Relaxed structures from a DFT study of gaseous AlCl(SH); name: chloro(sulfanyl)aluminium

They can include metastable forms and fragments. An ion may have rearranged or come apart. Learned potentials proposed many of the starting structures.

The neutral form of AlCl(SH) (1 Al, 1 Cl, 1 H and 1 S atoms, doublet), relaxed in ωB97X-D3(BJ):
4
pbc="F F F"
Al 0.808 -0.397 -0.041
Cl 0.587 -2.023 -1.357
S -0.999 0.787 0.275
H -0.396 1.633 1.123

The cation of AlCl(SH) (1 Al, 1 Cl, 1 H and 1 S atoms, charge +1, singlet), relaxed in ωB97X-D3(BJ):
4
pbc="F F F"
Al -0.011 -0.493 -0.408
Cl 0.879 -2.054 -1.289
S -0.987 1.131 0.487
H 0.118 1.416 1.211

The anion of AlCl(SH) (1 Al, 1 Cl, 1 H and 1 S atoms, charge -1, singlet), relaxed in ωB97X-D3(BJ):
4
pbc="F F F"
Al 1.114 -0.298 0.123
Cl 0.54 -1.948 -1.33
S -1.01 0.642 0.175
H -0.644 1.604 1.032
